Relaxed structures from a DFT study of P substituting for Ru at the Σ5 (310)[001] symmetric tilt grain boundary in CsCl-type RuAl

They can include metastable forms and reference structures, such as a clean host or a free molecule. Learned potentials proposed many of the starting structures, and made any amorphous part.

A periodic cell (78 Al, 1 P and 77 Ru atoms), relaxed in r2SCAN with the first 24 atoms held:
156
Lattice="8.9491 0 0 0 9.4332 0 0 0 25.0331" pbc="T T T"
Ru 1.492 8.683 0.612
Ru 4.475 8.683 0.612
Ru 7.458 8.683 0.612
Al 0 4.099 0.861
Al 2.983 4.099 0.861
Al 5.966 4.099 0.861
Ru 1.492 5.923 1.692
Ru 4.475 5.923 1.692
Ru 7.458 5.923 1.692
Al 0 0.98 1.961
Al 2.983 0.98 1.961
Al 5.966 0.98 1.961
Al 0 8.631 23.527
Al 2.983 8.631 23.527
Al 5.966 8.631 23.527
Ru 1.492 3.82 23.87
Ru 4.475 3.82 23.87
Ru 7.458 3.82 23.87
Al 0 1.786 24.472
Al 2.983 1.786 24.472
Al 5.966 1.786 24.472
Ru 0 6.539 24.729
Ru 2.983 6.539 24.729
Ru 5.966 6.539 24.729
Ru 1.492 2.967 2.543
Ru 4.475 2.967 2.54
Ru 7.458 2.967 2.543
Al 0 7.757 2.627
Al 2.986 7.756 2.631
Al 5.964 7.757 2.631
Al 0 4.827 3.616
Al 2.983 4.83 3.615
Al 5.967 4.829 3.615
Ru 1.492 0.115 3.684
Ru 4.475 0.119 3.687
Ru 7.457 0.115 3.684
Al 0.001 2.05 4.532
Al 2.987 2.054 4.531
Al 5.964 2.055 4.531
Ru 1.491 6.74 4.485
Ru 4.475 6.738 4.49
Ru 7.458 6.74 4.484
Ru 1.491 3.902 5.478
Ru 4.475 3.911 5.477
Ru 7.46 3.902 5.478
Al 0 8.586 5.544
Al 2.984 8.583 5.545
Al 5.966 8.583 5.545
Ru 1.498 1.079 6.416
Ru 4.476 1.085 6.431
Ru 7.454 1.079 6.417
Al 0.001 5.828 6.363
Al 2.967 5.824 6.373
Al 5.985 5.824 6.373
Al 0.002 2.942 7.37
Al 2.996 2.958 7.367
Al 5.956 2.958 7.367
Ru 1.488 7.667 7.406
Ru 4.476 7.661 7.397
Ru 7.463 7.668 7.406
Ru 4.477 4.892 8.227
Al 0.002 0.157 8.283
Al 2.998 0.151 8.295
Al 5.955 0.151 8.295
Ru 1.458 4.875 8.259
Ru 7.496 4.875 8.258
Ru 1.519 2.048 9.272
Ru 7.436 2.048 9.272
Al 0.002 6.677 9.327
Al 2.974 6.686 9.28
Al 5.979 6.686 9.28
Ru 4.477 2.079 9.4
Al 2.959 4.03 9.973
Al 5.994 4.03 9.973
Al 0.003 3.926 10.18
Ru 4.477 8.546 10.178
Ru 1.484 8.578 10.186
Ru 7.47 8.577 10.186
Al 0.003 0.997 10.934
Al 2.971 0.872 11.006
Al 5.984 0.872 11.006
Ru 4.476 5.641 11.312
Ru 1.526 5.73 11.322
Ru 7.428 5.729 11.323
Al 2.996 7.732 11.962
Al 5.958 7.732 11.961
Al 0.002 7.772 11.981
Ru 3.221 2.986 12.137
Ru 5.73 2.986 12.136
P 0.003 2.334 12.893
Ru 1.508 0.521 13.11
Ru 7.446 0.522 13.11
Ru 4.477 0.665 13.127
Al 0.003 5.285 13.286
Al 3.013 5.303 13.359
Al 5.939 5.303 13.359
Ru 1.511 3.44 14.174
Ru 7.442 3.441 14.172
Ru 4.477 3.439 14.32
Al 0.002 8.372 14.509
Al 3.008 8.358 14.512
Al 5.946 8.358 14.511
Ru 1.49 6.388 15.043
Ru 7.464 6.387 15.043
Ru 4.476 6.391 15.096
Al 2.973 1.593 15.152
Al 5.98 1.593 15.152
Al 0.002 1.618 15.3
Al 0.002 4.541 16.106
Al 2.973 4.569 16.158
Al 5.98 4.569 16.158
Ru 1.499 9.254 16.222
Ru 4.477 9.269 16.233
Ru 7.454 9.253 16.222
Ru 1.51 2.665 17.031
Ru 4.476 2.653 17.022
Ru 7.443 2.666 17.029
Al 0.002 7.331 17.062
Al 2.977 7.333 17.074
Al 5.974 7.333 17.074
Ru 1.485 5.502 18.008
Ru 4.476 5.508 18.021
Ru 7.467 5.502 18.008
Al 0.001 0.835 18.078
Al 2.981 0.829 18.085
Al 5.971 0.83 18.085
Al 0.001 3.595 18.898
Al 2.987 3.598 18.908
Al 5.964 3.598 18.908
Ru 1.488 8.347 18.961
Ru 4.475 8.344 18.958
Ru 7.462 8.347 18.961
Ru 1.49 1.773 19.936
Ru 4.475 1.773 19.939
Ru 7.46 1.773 19.936
Al 0.001 6.505 19.915
Al 2.979 6.506 19.913
Al 5.971 6.506 19.913
Ru 1.491 4.585 20.768
Ru 4.475 4.583 20.771
Ru 7.458 4.585 20.768
Al 0 9.29 20.826
Al 2.982 9.289 20.822
Al 5.968 9.289 20.823
Al 0 2.811 21.819
Al 2.981 2.81 21.819
Al 5.969 2.81 21.82
Ru 1.492 7.43 21.878
Ru 4.475 7.431 21.876
Ru 7.458 7.43 21.879
Al 0 5.473 22.535
Al 2.982 5.475 22.535
Al 5.967 5.474 22.535
Ru 1.492 0.945 22.703
Ru 4.475 0.944 22.703
Ru 7.457 0.945 22.703

A periodic cell (78 Al, 1 P and 77 Ru atoms), relaxed in r2SCAN with the first 24 atoms held:
156
Lattice="8.9491 0 0 0 9.4332 0 0 0 25.0331" pbc="T T T"
Ru 1.492 8.683 0.612
Ru 4.475 8.683 0.612
Ru 7.458 8.683 0.612
Al 0 4.099 0.861
Al 2.983 4.099 0.861
Al 5.966 4.099 0.861
Ru 1.492 5.923 1.692
Ru 4.475 5.923 1.692
Ru 7.458 5.923 1.692
Al 0 0.98 1.961
Al 2.983 0.98 1.961
Al 5.966 0.98 1.961
Al 0 8.631 23.527
Al 2.983 8.631 23.527
Al 5.966 8.631 23.527
Ru 1.492 3.82 23.87
Ru 4.475 3.82 23.87
Ru 7.458 3.82 23.87
Al 0 1.786 24.472
Al 2.983 1.786 24.472
Al 5.966 1.786 24.472
Ru 0 6.539 24.729
Ru 2.983 6.539 24.729
Ru 5.966 6.539 24.729
Ru 1.492 2.961 2.532
Ru 4.475 2.96 2.53
Ru 7.457 2.961 2.53
Al 0.001 7.757 2.623
Al 2.982 7.757 2.623
Al 5.966 7.759 2.615
Al 0.003 4.816 3.61
Al 2.981 4.816 3.61
Al 5.966 4.816 3.598
Ru 1.492 0.111 3.677
Ru 4.475 0.108 3.674
Ru 7.457 0.109 3.674
Al 5.966 2.027 4.536
Al 2.994 2.05 4.516
Al 8.939 2.051 4.515
Ru 1.492 6.728 4.469
Ru 4.481 6.73 4.463
Ru 7.45 6.73 4.463
Ru 1.492 3.881 5.481
Ru 4.484 3.885 5.454
Ru 7.449 3.886 5.453
Al 2.998 8.554 5.53
Al 5.966 8.58 5.535
Al 8.935 8.553 5.53
Al 3.01 5.819 6.328
Al 5.966 5.808 6.344
Al 8.924 5.818 6.328
Ru 1.492 1.048 6.391
Ru 4.456 1.06 6.431
Ru 7.478 1.061 6.431
Al 3.006 2.918 7.337
Al 8.928 2.919 7.335
Al 5.967 2.918 7.356
Ru 4.483 7.643 7.385
Ru 7.45 7.642 7.385
Ru 1.492 7.659 7.385
Ru 4.483 4.842 8.208
Ru 7.453 4.843 8.208
Ru 1.493 4.865 8.161
Al 0.001 0.125 8.282
Al 2.985 0.126 8.282
Al 5.968 0.131 8.277
Ru 4.455 2.028 9.34
Ru 7.483 2.027 9.34
Al 3.004 6.64 9.267
Al 5.967 6.646 9.272
Al 8.931 6.64 9.267
Al 0.038 3.972 9.899
Al 2.948 3.971 9.899
Al 5.968 3.958 10.029
Ru 1.493 8.505 10.135
Ru 4.476 8.542 10.148
Ru 7.46 8.542 10.148
Al 0.01 0.864 10.989
Al 2.977 0.865 10.989
Al 5.968 0.859 11.005
Ru 1.493 5.548 11.3
Ru 4.487 5.676 11.283
Ru 7.449 5.675 11.285
Al 3.016 7.64 11.908
Al 8.919 7.641 11.909
Al 5.968 7.716 11.94
Ru 3.367 3.085 12.074
Ru 8.567 3.083 12.073
Ru 5.967 2.906 12.308
P 1.493 2.022 12.657
Ru 4.497 0.678 13.142
Ru 7.44 0.673 13.141
Ru 1.494 9.287 13.063
Al 3.051 5.352 13.382
Al 5.966 5.353 13.374
Al 8.886 5.353 13.382
Ru 1.493 3.58 14.221
Ru 4.505 3.484 14.333
Ru 7.431 3.486 14.332
Al 3.152 8.314 14.526
Al 8.784 8.314 14.526
Al 5.968 8.374 14.513
Al 0.025 1.611 15.131
Al 2.961 1.611 15.131
Ru 1.494 6.495 15.059
Al 5.969 1.617 15.177
Ru 4.513 6.381 15.173
Ru 7.423 6.381 15.172
Al 0.022 4.607 16.182
Al 2.964 4.606 16.182
Al 5.967 4.554 16.224
Ru 1.494 9.264 16.175
Ru 4.489 9.297 16.254
Ru 7.448 9.296 16.254
Ru 1.493 2.671 16.987
Ru 4.463 2.66 17.035
Ru 7.472 2.66 17.034
Al 0.009 7.366 17.097
Al 2.977 7.366 17.097
Al 5.967 7.367 17.125
Ru 1.493 5.527 18.037
Al 0.026 0.836 18.073
Al 2.96 0.836 18.074
Al 5.968 0.85 18.109
Ru 4.469 5.52 18.056
Ru 7.465 5.52 18.055
Al 0.013 3.599 18.902
Al 2.972 3.599 18.902
Al 5.966 3.596 18.91
Ru 1.492 8.364 18.977
Ru 4.47 8.364 18.98
Ru 7.464 8.364 18.98
Ru 1.492 1.781 19.94
Ru 4.467 1.783 19.944
Ru 7.467 1.784 19.944
Al 0.004 6.521 19.935
Al 2.981 6.521 19.935
Al 5.967 6.523 19.935
Ru 1.492 4.588 20.776
Ru 4.474 4.585 20.774
Ru 7.459 4.585 20.774
Al 0.003 9.3 20.836
Al 2.981 9.3 20.836
Al 5.967 9.302 20.833
Al 0.003 2.813 21.826
Al 2.981 2.813 21.826
Al 5.966 2.811 21.823
Ru 1.492 7.432 21.886
Ru 4.475 7.434 21.886
Ru 7.458 7.433 21.887
Al 2.985 5.475 22.54
Al 5.966 5.474 22.539
Al 8.948 5.474 22.54
Ru 1.492 0.946 22.708
Ru 4.475 0.946 22.708
Ru 7.458 0.946 22.708

A periodic cell (78 Al, 1 P and 77 Ru atoms), relaxed in r2SCAN with the first 24 atoms held:
156
Lattice="8.9491 0 0 0 9.4332 0 0 0 25.0331" pbc="T T T"
Ru 1.492 8.683 0.612
Ru 4.475 8.683 0.612
Ru 7.458 8.683 0.612
Al 0 4.099 0.861
Al 2.983 4.099 0.861
Al 5.966 4.099 0.861
Ru 1.492 5.923 1.692
Ru 4.475 5.923 1.692
Ru 7.458 5.923 1.692
Al 0 0.98 1.961
Al 2.983 0.98 1.961
Al 5.966 0.98 1.961
Al 0 8.631 23.527
Al 2.983 8.631 23.527
Al 5.966 8.631 23.527
Ru 1.492 3.82 23.87
Ru 4.475 3.82 23.87
Ru 7.458 3.82 23.87
Al 0 1.786 24.472
Al 2.983 1.786 24.472
Al 5.966 1.786 24.472
Ru 0 6.539 24.729
Ru 2.983 6.539 24.729
Ru 5.966 6.539 24.729
Ru 1.489 2.983 2.543
Ru 4.472 2.983 2.542
Ru 7.456 2.984 2.541
Al 2.98 7.767 2.63
Al 5.964 7.767 2.631
Al 8.946 7.766 2.632
Al 2.978 4.867 3.611
Al 5.959 4.869 3.61
Al 8.947 4.869 3.61
Ru 1.488 0.144 3.685
Ru 4.471 0.143 3.684
Ru 7.454 0.145 3.685
Al 2.976 2.103 4.516
Al 5.96 2.106 4.514
Al 8.944 2.104 4.518
Ru 1.488 6.785 4.497
Ru 4.467 6.785 4.497
Ru 7.45 6.784 4.496
Ru 1.484 3.97 5.476
Ru 4.465 3.967 5.475
Ru 7.449 3.972 5.47
Al 5.959 8.645 5.545
Al 2.975 8.651 5.545
Al 8.942 8.65 5.544
Ru 1.483 1.17 6.407
Ru 4.47 1.17 6.404
Ru 7.444 1.169 6.405
Al 2.978 5.892 6.391
Al 5.948 5.892 6.391
Al 8.944 5.895 6.38
Al 2.968 3.066 7.367
Al 5.966 3.075 7.358
Al 8.931 3.068 7.357
Ru 1.481 7.766 7.403
Ru 4.462 7.769 7.405
Ru 7.451 7.764 7.4
Al 2.968 0.277 8.277
Al 5.962 0.265 8.278
Al 8.939 0.27 8.279
Ru 1.477 4.995 8.274
Ru 4.454 4.988 8.284
Ru 7.453 5.002 8.264
Ru 1.45 2.174 9.243
Ru 4.485 2.17 9.23
Ru 7.447 2.161 9.269
Al 2.963 6.858 9.302
Al 5.957 6.856 9.293
Al 8.941 6.854 9.307
Al 2.911 4.094 10.142
Al 5.999 4.13 10.1
Al 8.917 4.132 10.121
Ru 1.473 8.793 10.17
Ru 4.471 8.798 10.166
Ru 7.449 8.798 10.169
Al 2.962 1.2 11
Al 5.975 1.199 11.163
Al 8.94 1.195 11.177
Ru 4.448 5.943 11.219
Ru 7.441 5.939 11.247
Ru 1.487 5.953 11.281
Ru 4.49 3.182 11.864
Al 2.981 7.928 11.944
Al 5.957 7.903 11.93
Al 8.923 7.896 11.935
Ru 7.441 3.137 12.047
Ru 1.38 3.177 12.035
Al 5.905 5.124 13.145
Ru 7.462 0.323 13.17
Ru 1.525 0.371 13.176
Ru 4.479 0.439 13.166
P 2.942 2.231 13.248
Al 0.001 5.112 13.175
Al 2.99 5.059 13.173
Ru 7.385 3.334 14.362
Ru 4.54 3.296 14.463
Al 0 8.188 14.509
Al 3.019 8.22 14.52
Al 5.969 8.155 14.514
Ru 1.51 6.24 14.962
Ru 4.452 6.191 15.033
Ru 7.468 6.187 14.995
Al 0.054 1.477 15.078
Al 5.99 1.375 15.163
Al 3.007 1.459 15.457
Al 0.057 4.461 16.107
Al 2.968 4.428 16.158
Al 5.965 4.505 16.234
Ru 1.488 9.138 16.229
Ru 7.479 9.122 16.222
Ru 4.5 9.094 16.257
Ru 7.494 2.547 16.972
Ru 1.468 2.546 17.076
Ru 4.508 2.544 17.118
Al 0.01 7.2 17.053
Al 2.98 7.2 17.062
Al 5.989 7.193 17.066
Ru 1.498 5.393 17.999
Ru 4.473 5.407 18.046
Ru 7.485 5.4 18.017
Al 0 0.71 18.085
Al 2.989 0.712 18.118
Al 5.997 0.72 18.088
Al 2.983 3.515 18.934
Al 6 3.517 18.931
Al 8.945 3.519 18.928
Ru 1.496 8.248 18.966
Ru 4.486 8.248 18.969
Ru 7.467 8.247 18.965
Ru 7.468 1.696 19.937
Al 0.012 6.434 19.922
Al 2.98 6.438 19.925
Al 5.979 6.435 19.925
Ru 1.494 1.697 19.952
Ru 4.491 1.698 19.954
Ru 1.496 4.535 20.782
Ru 4.481 4.533 20.781
Ru 7.465 4.537 20.785
Al 0.006 9.225 20.824
Al 2.987 9.227 20.825
Al 5.975 9.225 20.825
Al 0.004 2.777 21.819
Al 2.986 2.777 21.818
Al 5.974 2.778 21.82
Ru 1.496 7.394 21.893
Ru 4.477 7.395 21.893
Ru 7.462 7.393 21.893
Al 0.005 5.448 22.542
Al 2.987 5.446 22.54
Al 5.968 5.448 22.541
Ru 1.493 0.928 22.703
Ru 4.477 0.927 22.707
Ru 7.459 0.927 22.703

A periodic cell (78 Al and 78 Ru atoms), relaxed in r2SCAN with the first 24 atoms held:
156
Lattice="8.9491 0 0 0 9.4332 0 0 0 25.0331" pbc="T T T"
Ru 1.492 8.683 0.612
Ru 4.475 8.683 0.612
Ru 7.458 8.683 0.612
Al 0 4.099 0.861
Al 2.983 4.099 0.861
Al 5.966 4.099 0.861
Ru 1.492 5.923 1.692
Ru 4.475 5.923 1.692
Ru 7.458 5.923 1.692
Al 0 0.98 1.961
Al 2.983 0.98 1.961
Al 5.966 0.98 1.961
Al 0 8.631 23.527
Al 2.983 8.631 23.527
Al 5.966 8.631 23.527
Ru 1.492 3.82 23.87
Ru 4.475 3.82 23.87
Ru 7.458 3.82 23.87
Al 0 1.786 24.472
Al 2.983 1.786 24.472
Al 5.966 1.786 24.472
Ru 0 6.539 24.729
Ru 2.983 6.539 24.729
Ru 5.966 6.539 24.729
Ru 1.492 2.984 2.55
Ru 4.475 2.984 2.551
Ru 7.458 2.984 2.55
Al 0 7.764 2.64
Al 2.983 7.764 2.64
Al 5.966 7.764 2.64
Al 0 4.866 3.619
Al 2.983 4.866 3.619
Al 5.966 4.866 3.619
Ru 1.491 0.143 3.689
Ru 4.474 0.143 3.689
Ru 7.457 0.143 3.689
Al 0 2.101 4.526
Al 2.983 2.101 4.526
Al 5.966 2.101 4.526
Ru 1.491 6.777 4.51
Ru 4.474 6.777 4.51
Ru 7.457 6.777 4.51
Ru 1.491 3.964 5.491
Ru 4.475 3.964 5.491
Ru 7.458 3.964 5.491
Al 0 8.645 5.55
Al 2.983 8.645 5.55
Al 5.966 8.645 5.55
Ru 1.492 1.166 6.418
Ru 4.475 1.166 6.418
Ru 7.458 1.166 6.418
Al 0 5.88 6.413
Al 2.983 5.88 6.413
Al 5.966 5.88 6.413
Al 0.001 3.058 7.388
Al 2.984 3.058 7.388
Al 5.967 3.058 7.388
Ru 1.492 7.762 7.408
Ru 4.475 7.762 7.408
Ru 7.458 7.762 7.408
Al 0.001 0.268 8.292
Al 2.984 0.268 8.292
Al 5.967 0.268 8.292
Ru 1.493 4.971 8.308
Ru 4.476 4.971 8.307
Ru 7.459 4.971 8.307
Ru 1.493 2.158 9.295
Ru 4.476 2.158 9.296
Ru 7.459 2.158 9.295
Al 0.001 6.849 9.297
Al 2.984 6.849 9.298
Al 5.967 6.849 9.297
Al 0.002 4.099 10.188
Al 2.985 4.098 10.189
Al 5.968 4.099 10.188
Ru 1.493 8.794 10.174
Ru 4.476 8.794 10.174
Ru 7.459 8.793 10.174
Al 0.002 1.191 11.19
Al 2.985 1.192 11.19
Al 5.968 1.191 11.19
Ru 1.493 5.945 11.238
Ru 4.476 5.945 11.238
Ru 7.459 5.945 11.238
Al 0.002 7.905 11.94
Al 2.985 7.906 11.94
Al 5.968 7.906 11.94
Ru 1.494 3.118 12.059
Ru 4.479 3.118 12.059
Ru 7.461 3.118 12.059
Ru 1.493 0.317 13.156
Ru 4.476 0.316 13.156
Ru 7.459 0.317 13.156
Al 0.002 5.175 13.153
Al 2.985 5.175 13.152
Al 5.968 5.175 13.152
Ru 1.493 3.377 14.372
Ru 4.475 3.377 14.373
Ru 7.459 3.377 14.372
Al 0.002 8.19 14.512
Al 2.985 8.189 14.512
Al 5.968 8.189 14.512
Ru 1.493 6.229 15.011
Ru 4.476 6.229 15.011
Ru 7.459 6.229 15.01
Al 0.002 1.433 15.052
Al 2.984 1.432 15.052
Al 5.967 1.433 15.052
Al 0.001 4.511 16.196
Al 2.984 4.511 16.197
Al 5.967 4.511 16.196
Ru 1.493 9.158 16.213
Ru 4.476 9.158 16.213
Ru 7.459 9.158 16.213
Ru 1.493 2.539 16.983
Ru 4.475 2.539 16.983
Ru 7.458 2.539 16.983
Al 0.001 7.239 17.06
Al 2.984 7.239 17.06
Al 5.967 7.238 17.06
Ru 1.492 5.425 18.027
Ru 4.476 5.425 18.027
Ru 7.458 5.425 18.027
Al 0.001 0.733 18.072
Al 2.984 0.733 18.073
Al 5.967 0.733 18.072
Al 0 3.514 18.89
Al 2.983 3.514 18.89
Al 5.966 3.514 18.89
Ru 1.492 8.271 18.958
Ru 4.475 8.271 18.958
Ru 7.458 8.271 18.958
Ru 1.492 1.712 19.924
Ru 4.475 1.712 19.923
Ru 7.458 1.712 19.923
Al 0 6.454 19.925
Al 2.983 6.454 19.925
Al 5.966 6.454 19.925
Ru 1.491 4.538 20.766
Ru 4.475 4.538 20.766
Ru 7.458 4.538 20.766
Al 0 9.242 20.819
Al 2.983 9.242 20.819
Al 5.966 9.242 20.819
Al 0 2.779 21.808
Al 2.983 2.78 21.808
Al 5.966 2.78 21.808
Ru 1.492 7.401 21.887
Ru 4.475 7.401 21.887
Ru 7.458 7.401 21.887
Al 0 5.449 22.534
Al 2.983 5.449 22.533
Al 5.966 5.449 22.534
Ru 1.492 0.931 22.7
Ru 4.475 0.931 22.7
Ru 7.458 0.931 22.7

A periodic cell (78 Al, 1 P and 77 Ru atoms), relaxed in r2SCAN with the first 24 atoms held:
156
Lattice="8.9491 0 0 0 9.4332 0 0 0 25.0331" pbc="T T T"
Ru 1.492 8.683 0.612
Ru 4.475 8.683 0.612
Ru 7.458 8.683 0.612
Al 0 4.099 0.861
Al 2.983 4.099 0.861
Al 5.966 4.099 0.861
Ru 1.492 5.923 1.692
Ru 4.475 5.923 1.692
Ru 7.458 5.923 1.692
Al 0 0.98 1.961
Al 2.983 0.98 1.961
Al 5.966 0.98 1.961
Al 0 8.631 23.527
Al 2.983 8.631 23.527
Al 5.966 8.631 23.527
Ru 1.492 3.82 23.87
Ru 4.475 3.82 23.87
Ru 7.458 3.82 23.87
Al 0 1.786 24.472
Al 2.983 1.786 24.472
Al 5.966 1.786 24.472
Ru 0 6.539 24.729
Ru 2.983 6.539 24.729
Ru 5.966 6.539 24.729
Ru 1.492 2.959 2.541
Ru 4.474 2.959 2.537
Ru 7.458 2.959 2.537
Al 0 7.755 2.624
Al 2.983 7.755 2.624
Al 5.966 7.755 2.623
Al 0 4.809 3.617
Al 2.984 4.809 3.617
Al 5.966 4.81 3.615
Ru 1.492 0.106 3.683
Ru 4.475 0.105 3.681
Ru 7.457 0.105 3.681
Al 0 2.034 4.534
Al 2.984 2.033 4.534
Al 5.967 2.032 4.533
Ru 1.491 6.721 4.473
Ru 4.475 6.724 4.473
Ru 7.458 6.724 4.473
Ru 1.492 3.876 5.48
Ru 4.479 3.874 5.48
Ru 7.455 3.875 5.48
Al 0 8.562 5.537
Al 2.984 8.562 5.537
Al 5.967 8.562 5.539
Al 2.993 5.806 6.346
Al 5.968 5.813 6.345
Al 8.942 5.805 6.347
Ru 1.493 1.048 6.431
Ru 4.475 1.047 6.428
Ru 7.46 1.047 6.428
Al 2.989 2.895 7.38
Al 5.969 2.883 7.391
Al 8.946 2.895 7.381
Ru 1.492 7.631 7.384
Ru 4.477 7.641 7.396
Ru 7.458 7.641 7.396
Ru 1.493 4.849 8.2
Ru 4.491 4.836 8.205
Ru 7.447 4.836 8.207
Al 2.988 0.125 8.299
Al 5.968 0.128 8.307
Al 8.948 0.125 8.3
Al 3.01 6.616 9.271
Al 5.968 6.636 9.276
Al 8.926 6.616 9.272
Ru 1.494 1.997 9.359
Ru 4.462 2.002 9.367
Ru 7.476 2.001 9.37
Al 0.005 3.991 9.947
Al 2.982 3.993 9.942
Al 5.968 3.951 9.998
Ru 1.494 8.438 10.149
Ru 4.474 8.499 10.187
Ru 7.463 8.499 10.188
Al 0.035 0.768 11.032
Al 2.956 0.773 11.025
Al 5.967 0.825 11.013
Ru 1.495 5.613 11.329
Ru 4.502 5.643 11.295
Ru 7.437 5.64 11.297
Al 3.01 7.605 11.955
Al 8.927 7.604 11.955
Al 5.97 7.675 11.97
Ru 3.185 2.949 12.084
Ru 8.76 2.938 12.09
Ru 5.968 2.907 12.22
P 1.508 1.609 12.98
Ru 4.496 0.644 13.149
Ru 7.428 0.635 13.148
Al 3.028 5.269 13.345
Al 8.91 5.267 13.344
Al 5.967 5.322 13.369
Ru 1.495 3.496 14.239
Ru 7.435 3.455 14.248
Ru 4.502 3.454 14.25
Al 5.966 8.394 14.507
Al 0 8.462 14.469
Al 2.986 8.462 14.47
Ru 1.494 6.512 14.938
Ru 4.475 6.435 15.073
Ru 7.461 6.435 15.071
Al 5.967 1.631 15.192
Al 8.919 1.682 15.249
Al 3.016 1.684 15.255
Al 0.01 4.611 16.134
Al 2.977 4.611 16.134
Al 5.967 4.612 16.142
Ru 4.464 9.295 16.218
Ru 7.47 9.295 16.218
Ru 1.493 9.308 16.263
Ru 1.492 2.682 17.024
Ru 4.495 2.708 17.046
Ru 7.441 2.708 17.044
Al -0.001 7.358 17.042
Al 2.985 7.358 17.042
Al 5.967 7.372 17.071
Ru 1.493 5.539 17.998
Ru 4.471 5.537 18.012
Ru 7.463 5.536 18.011
Al 3.009 0.874 18.098
Al 5.967 0.851 18.079
Al 8.925 0.874 18.097
Al 0.002 3.624 18.904
Al 2.982 3.623 18.904
Al 5.967 3.636 18.922
Ru 1.491 8.37 18.951
Ru 4.473 8.369 18.959
Ru 7.46 8.368 18.959
Ru 1.491 1.793 19.942
Ru 4.482 1.797 19.948
Ru 7.451 1.797 19.947
Al 0.001 6.527 19.91
Al 2.982 6.527 19.91
Al 5.966 6.523 19.913
Ru 1.491 4.602 20.766
Ru 4.471 4.601 20.773
Ru 7.461 4.601 20.773
Al 0 9.306 20.823
Al 2.983 9.306 20.822
Al 5.966 9.301 20.823
Al 0.002 2.821 21.822
Al 2.981 2.821 21.822
Al 5.966 2.826 21.83
Ru 1.492 7.444 21.866
Ru 4.474 7.441 21.874
Ru 7.458 7.441 21.874
Al 0.003 5.485 22.536
Al 2.98 5.485 22.536
Al 5.966 5.485 22.536
Ru 1.492 0.949 22.703
Ru 4.475 0.949 22.704
Ru 7.457 0.949 22.704
